Relaxed crystal structures

Mo2AlC (P-6m2), relaxed in r2SCAN:
{"group": "P-6m2", "cell": {"a": 2.907, "c": 7.158}, "sites": [["Mo", "2g", 0, 0, 0.192], ["C", "1c", "1/3", "2/3", 0], ["Al", "1f", "2/3", "1/3", 0.5]]}

Th2AlC (P63/mmc), relaxed in r2SCAN:
{"group": "P6_3/mmc", "cell": {"a": 3.733, "c": 16.136}, "sites": [["Th", "4f", "1/3", "2/3", 0.5906], ["Al", "2c", "1/3", "2/3", 0.25], ["C", "2a", 0, 0, 0]]}

Th2AlC (Pmma), no spin, relaxed in r2SCAN:
{"group": "Pmma", "cell": {"a": 16.106, "b": 3.779, "c": 6.288}, "sites": [["Th", "4i", 0.5954, 0, 0.3307], ["Th", "4j", 0.5889, 0.5, 0.8304], ["Al", "2e", 0.25, 0, 0.1679], ["Al", "2f", 0.25, 0.5, 0.482], ["C", "2a", 0, 0, 0], ["C", "2d", 0, 0.5, 0.5]]}

Ta2AlC (P-3m1), relaxed in r2SCAN:
{"group": "P-3m1", "cell": {"a": 3.076, "c": 14.171}, "sites": [["Ta", "2d", "1/3", "2/3", 0.0864], ["C", "2c", 0, 0, 0.1747], ["Ta", "2d", "2/3", "1/3", 0.2645], ["Al", "2d", "1/3", "2/3", 0.4212]]}

Ta2AlC (R-3m), relaxed in r2SCAN:
{"group": "R-3m", "cell": {"a": 3.089, "c": 43.513}, "sites": [["Ta", "6c", 0, 0, 0.3617], ["C", "6c", 0, 0, 0.0571], ["Ta", "6c", 0, 0, 0.2474], ["Al", "6c", 0, 0, 0.4702]]}

Ta2AlC (R-3m), relaxed in r2SCAN:
{"group": "R-3m", "cell": {"a": 3.081, "c": 126.911}, "sites": [["Ta", "6c", 0, 0, 0.343], ["Ta", "6c", 0, 0, 0.3038], ["Ta", "6c", 0, 0, 0.2689], ["Ta", "6c", 0, 0, 0.4176], ["Ta", "6c", 0, 0, 0.4526], ["Ta", "6c", 0, 0, 0.1943], ["Al", "6c", 0, 0, 0.3803], ["Al", "6c", 0, 0, 0.2316], ["Al", "6c", 0, 0, 0.4898], ["C", "6c", 0, 0, 0.0195], ["C", "6c", 0, 0, 0.0743], ["C", "6c", 0, 0, 0.1292]]}

Mn2AlC (P-3m1), relaxed in r2SCAN:
{"group": "P-3m1", "cell": {"a": 2.847, "c": 13.043}, "sites": [["Mn", "2d", "1/3", "2/3", 0.0848], ["C", "2c", 0, 0, 0.1676], ["Mn", "2d", "2/3", "1/3", 0.2544], ["Al", "2d", "1/3", "2/3", 0.413]]}

Ti2AlC (R-3m), relaxed in r2SCAN:
{"group": "R-3m", "cell": {"a": 3.057, "c": 164.299}, "sites": [["Ti", "6c", 0, 0, 0.3256], ["Ti", "6c", 0, 0, 0.0217], ["Ti", "6c", 0, 0, 0.0494], ["Ti", "6c", 0, 0, 0.27], ["Ti", "6c", 0, 0, 0.2422], ["Ti", "6c", 0, 0, 0.1051], ["Ti", "6c", 0, 0, 0.1328], ["Ti", "6c", 0, 0, 0.1866], ["Al", "6c", 0, 0, 0.2978], ["Al", "6c", 0, 0, 0.0773], ["Al", "6c", 0, 0, 0.2144], ["Al", "6c", 0, 0, 0.1602], ["C", "6c", 0, 0, 0.3481], ["C", "6c", 0, 0, 0.3898], ["C", "6c", 0, 0, 0.4315], ["C", "6c", 0, 0, 0.4731]]}

Ti2AlC (R-3m), relaxed in r2SCAN:
{"group": "R-3m", "cell": {"a": 3.064, "c": 42.59}, "sites": [["Ti", "6c", 0, 0, 0.3632], ["C", "6c", 0, 0, 0.2766], ["Ti", "6c", 0, 0, 0.0834], ["Al", "6c", 0, 0, 0.4696]]}
